Relaxed surfaces of GdCaTl2 (P4/mmm)

Miller indices refer to the conventional cell with roughly a = 5.4 Å, c = 3.8 Å. A slab's termination, or an adsorbate's site, needn't be the most stable one. Unless it was free, the lattice is the bulk crystal's, which may come from another functional.

A (100) slab with N added as an adsorbate (8 Ca, 8 Gd, 1 N and 16 Tl atoms, net moment 0.5 μB), relaxed in RPBE with the first 16 atoms held:
33
Lattice="7.7447 0 0 0 11.2186 0 0 0 23.7939" pbc="T T F"
Tl 1.936 0 6.401
Tl 5.809 0 6.401
Ca 0 2.805 6.409
Ca 3.872 2.805 6.409
Tl 1.936 5.609 6.401
Tl 5.809 5.609 6.401
Ca 0 8.414 6.409
Ca 3.872 8.414 6.409
Gd 0 0 9.245
Gd 3.872 0 9.245
Tl 1.936 2.805 9.245
Tl 5.809 2.805 9.245
Gd 0 5.609 9.245
Gd 3.872 5.609 9.245
Tl 1.936 8.414 9.245
Tl 5.809 8.414 9.245
Tl 5.808 0.025 12.03
Ca 0.02 2.817 12.042
Ca 3.85 2.818 12.039
Tl 5.81 5.576 11.985
Ca 3.886 8.396 12.042
Ca 7.726 8.398 12.044
Tl 1.938 11.214 11.991
Tl 1.934 5.626 12.085
Gd 3.835 11.135 14.722
Gd 0.046 11.169 14.719
Tl 5.791 2.574 14.861
Gd 4.008 5.599 14.921
Gd 7.621 5.564 14.924
Tl 1.919 8.354 14.927
Tl 1.97 2.701 15.069
Tl 5.858 8.582 15.42
N 5.82 6.266 15.738

A (100) slab with N added as an adsorbate (8 Ca, 8 Gd, 1 N and 16 Tl atoms, net moment 0.6 μB), relaxed in RPBE with the first 16 atoms held:
33
Lattice="7.7447 0 0 0 11.2186 0 0 0 23.7939" pbc="T T F"
Tl 1.936 0 6.401
Tl 5.809 0 6.401
Ca 0 2.805 6.409
Ca 3.872 2.805 6.409
Tl 1.936 5.609 6.401
Tl 5.809 5.609 6.401
Ca 0 8.414 6.409
Ca 3.872 8.414 6.409
Gd 0 0 9.245
Gd 3.872 0 9.245
Tl 1.936 2.805 9.245
Tl 5.809 2.805 9.245
Gd 0 5.609 9.245
Gd 3.872 5.609 9.245
Tl 1.936 8.414 9.245
Tl 5.809 8.414 9.245
Tl 5.809 0 12.022
Ca 0.005 2.785 12.035
Ca 3.867 2.785 12.035
Tl 1.936 5.609 11.989
Tl 5.809 5.609 12.035
Ca 0.005 8.434 12.035
Ca 3.867 8.434 12.035
Tl 1.936 0 12.074
Gd 0.051 5.609 14.737
Gd 3.822 5.609 14.737
Gd 3.981 0 14.945
Gd 7.636 0 14.945
Tl 1.936 2.834 14.999
Tl 5.809 2.971 14.966
Tl 5.809 8.248 14.966
Tl 1.936 8.385 14.999
N 5.809 0 15.88

A (100) slab (8 Ca, 8 Gd and 16 Tl atoms), relaxed in RPBE with the first 16 atoms held:
32
Lattice="7.7447 0 0 0 11.2186 0 0 0 23.7939" pbc="T T F"
Tl 1.936 0 6.401
Tl 5.809 0 6.401
Ca 0 2.805 6.409
Ca 3.872 2.805 6.409
Tl 1.936 5.609 6.401
Tl 5.809 5.609 6.401
Ca 0 8.414 6.409
Ca 3.872 8.414 6.409
Gd 0 0 9.245
Gd 3.872 0 9.245
Tl 1.936 2.805 9.245
Tl 5.809 2.805 9.245
Gd 0 5.609 9.245
Gd 3.872 5.609 9.245
Tl 1.936 8.414 9.245
Tl 5.809 8.414 9.245
Ca 0.001 2.8 12.032
Ca 3.872 2.8 12.032
Tl 1.937 5.606 12.011
Tl 5.809 5.604 12.01
Ca -0.001 8.409 12.032
Ca 3.874 8.408 12.033
Tl 1.937 11.213 12.01
Tl 5.809 11.215 12.009
Gd 0 5.594 14.749
Gd 3.874 5.599 14.749
Gd 0.001 11.208 14.748
Gd 3.874 11.203 14.748
Tl 1.942 2.79 15.036
Tl 5.805 2.79 15.03
Tl 1.933 8.399 15.03
Tl 5.814 8.4 15.042
